Relaxed crystal structures

Ag8GeS6 (Pna21), relaxed in r2SCAN:
{"group": "Pna2_1", "cell": {"a": 15.187, "b": 7.489, "c": 10.618}, "sites": [["Ag", "4a", 0.0137, 0.0175, 0], ["Ag", "4a", 0.059, 0.2337, 0.2236], ["Ag", "4a", 0.0683, 0.5725, 0.9048], ["Ag", "4a", 0.0911, 0.6064, 0.5825], ["Ag", "4a", 0.1324, 0.2698, 0.7582], ["Ag", "4a", 0.2234, 0.0057, 0.9714], ["Ag", "4a", 0.2305, 0.8765, 0.5755], ["Ag", "4a", 0.2407, 0.6353, 0.7945], ["Ge", "4a", 0.1234, 0.7317, 0.2372], ["S", "4a", 0.004, 0.7274, 0.1164], ["S", "4a", 0.1139, 0.8259, 0.7549], ["S", "4a", 0.1204, 0.2709, -0.0056], ["S", "4a", 0.1217, 0.4942, 0.3631], ["S", "4a", 0.1276, 0.9727, 0.3612], ["S", "4a", 0.2402, 0.7286, 0.1125]]}

Cu8GeS6 (Pna21), relaxed in r2SCAN:
{"group": "Pna2_1", "cell": {"a": 13.958, "b": 7.107, "c": 9.817}, "sites": [["Cu", "4a", 0.0032, 0.0396, 0], ["Cu", "4a", 0.0575, 0.2424, 0.2062], ["Cu", "4a", 0.0567, 0.5307, 0.9211], ["Cu", "4a", 0.0867, 0.599, 0.5685], ["Cu", "4a", 0.1268, 0.2919, 0.7525], ["Cu", "4a", 0.2433, -0.0043, 0.9683], ["Cu", "4a", 0.2474, 0.7679, 0.6291], ["Cu", "4a", 0.2318, 0.617, 0.8793], ["Ge", "4a", 0.1224, 0.7535, 0.2241], ["S", "4a", -0.005, 0.7447, 0.0954], ["S", "4a", 0.1155, 0.7592, 0.7567], ["S", "4a", 0.1288, 0.2365, -0.0159], ["S", "4a", 0.1146, 0.4966, 0.3515], ["S", "4a", 0.1181, 1.0078, 0.3508], ["S", "4a", 0.2527, 0.7343, 0.1016]]}

Cu8GeS6 (Pna21), relaxed in r2SCANh:
{"group": "Pna2_1", "cell": {"a": 13.963, "b": 7.135, "c": 9.833}, "sites": [["Cu", "4a", 0.0068, 0.0304, 0], ["Cu", "4a", 0.0557, 0.2383, 0.2126], ["Cu", "4a", 0.0573, 0.5282, 0.92], ["Cu", "4a", 0.088, 0.5738, 0.5775], ["Cu", "4a", 0.1265, 0.2715, 0.7586], ["Cu", "4a", 0.239, -0.0057, 0.9693], ["Cu", "4a", 0.2461, 0.7674, 0.6291], ["Cu", "4a", 0.2326, 0.6193, 0.8855], ["Ge", "4a", 0.1227, 0.7503, 0.2306], ["S", "4a", -0.004, 0.7425, 0.101], ["S", "4a", 0.1158, 0.7528, 0.7577], ["S", "4a", 0.127, 0.2383, -0.0098], ["S", "4a", 0.1161, 0.4934, 0.3553], ["S", "4a", 0.1185, 0.0038, 0.3555], ["S", "4a", 0.2519, 0.7356, 0.1067]]}

Ag8SiS6 (Pna21), relaxed in r2SCAN:
{"group": "Pna2_1", "cell": {"a": 15.084, "b": 7.463, "c": 10.571}, "sites": [["Ag", "4a", 0.0125, 0.0155, 0], ["Ag", "4a", 0.0611, 0.2333, 0.2249], ["Ag", "4a", 0.0684, 0.5717, 0.9063], ["Ag", "4a", 0.0888, 0.607, 0.5813], ["Ag", "4a", 0.1325, 0.2682, 0.7569], ["Ag", "4a", 0.2243, 1.0028, 0.9708], ["Ag", "4a", 0.2308, 0.8765, 0.5767], ["Ag", "4a", 0.2404, 0.6299, 0.7915], ["Si", "4a", 0.1233, 0.732, 0.2378], ["S", "4a", 0.0075, 0.7275, 0.1214], ["S", "4a", 0.1137, 0.8259, 0.7559], ["S", "4a", 0.1214, 0.502, 0.3589], ["S", "4a", 0.1204, 0.269, -0.0058], ["S", "4a", 0.1275, 0.9642, 0.3579], ["S", "4a", 0.236, 0.728, 0.1166]]}

Au8SnS6 (Pna21), relaxed in r2SCAN:
{"group": "Pna2_1", "cell": {"a": 16.073, "b": 7.467, "c": 12.357}, "sites": [["Au", "4a", 0.0395, 0.0371, 0], ["Au", "4a", 0.0027, 0.1688, 0.2727], ["Au", "4a", 0.099, 0.4945, 0.7894], ["Au", "4a", 0.1095, 0.6621, 0.5149], ["Au", "4a", 0.1384, 0.2334, 0.6205], ["Au", "4a", 0.2404, 0.1242, 0.8716], ["Au", "4a", 0.3277, 0.9915, 0.5144], ["Au", "4a", 0.2542, 0.6894, 0.7586], ["Sn", "4a", 0.117, 0.7924, 0.2174], ["S", "4a", 0.0025, 0.7713, 0.0832], ["S", "4a", 0.1226, 0.7622, 0.6898], ["S", "4a", 0.1153, 0.2586, -0.0849], ["S", "4a", 0.1205, 0.5386, 0.343], ["S", "4a", 0.1286, 1.0602, 0.3321], ["S", "4a", 0.2232, 0.7615, 0.0751]]}

Au8GeS6 (Pna21), relaxed in r2SCAN:
{"group": "Pna2_1", "cell": {"a": 16.558, "b": 7.649, "c": 10.925}, "sites": [["Au", "4a", 0.0429, 0.0473, 0.047], ["Au", "4a", 0.0194, 0.1337, 0.3206], ["Au", "4a", 0.0825, 0.5778, 0.8769], ["Au", "4a", 0.1055, 0.7159, 0.5665], ["Au", "4a", 0.1675, 0.2525, 0.8095], ["Au", "4a", 0.2948, -0.0955, 1], ["Au", "4a", 0.2686, 0.7432, 0.5547], ["Au", "4a", 0.2406, 0.6768, 0.8024], ["Ge", "4a", 0.1335, 0.7691, 0.2397], ["S", "4a", 0.0245, 0.7664, 0.1258], ["S", "4a", 0.1184, 0.8337, 0.7607], ["S", "4a", 0.0995, 0.316, -0.006], ["S", "4a", 0.1064, 0.5549, 0.3819], ["S", "4a", 0.1461, 1.016, 0.357], ["S", "4a", 0.2496, 0.6969, 0.1418]]}

Au8GeS6 (Pna21), relaxed in r2SCAN:
{"group": "Pna2_1", "cell": {"a": 16.023, "b": 7.702, "c": 11.333}, "sites": [["Au", "4a", 0.0486, 0.0285, 0.047], ["Au", "4a", 0.0101, 0.3931, 0.3162], ["Au", "4a", 0.0531, 0.5313, 0.0567], ["Au", "4a", 0.1002, 0.7047, 0.5705], ["Au", "4a", 0.1665, 0.2565, 0.7906], ["Au", "4a", 0.2859, -0.0972, 0.9925], ["Au", "4a", 0.2723, 0.7303, 0.5847], ["Au", "4a", 0.2185, 0.6591, 0.8082], ["Ge", "4a", 0.1399, 0.8029, 0.2495], ["S", "4a", 0.0151, 0.7843, 0.1545], ["S", "4a", 0.0942, 0.8003, 0.7645], ["S", "4a", 0.1079, 0.2786, -0.0247], ["S", "4a", 0.1189, 0.5719, 0.3817], ["S", "4a", 0.1511, 0.0404, 0.3533], ["S", "4a", 0.2448, 0.7019, 0.1339]]}
